Relaxed surfaces of Sr2IrBe (R3m)

Miller indices refer to the conventional cell with roughly a = 3.9 Å, c = 25.6 Å. A slab's termination, or an adsorbate's site, needn't be the most stable one. Unless it was free, the lattice is the bulk crystal's, which may come from another functional.

A (0001) slab (2 Be, 2 Ir and 4 Sr atoms), relaxed in r2SCAN with the first 2 atoms held:
8
Lattice="4.034 0 0 -2.017 3.4935 0 0 0 27.8057" pbc="T T F"
Sr 0 0 11.845
Sr 0 2.329 15.961
Sr 0 0 7.749
Ir 2.017 1.165 9.76
Be 0 2.329 9.773
Ir 0 0 18.044
Be 2.017 1.165 18.033
Sr 0 2.329 20.055
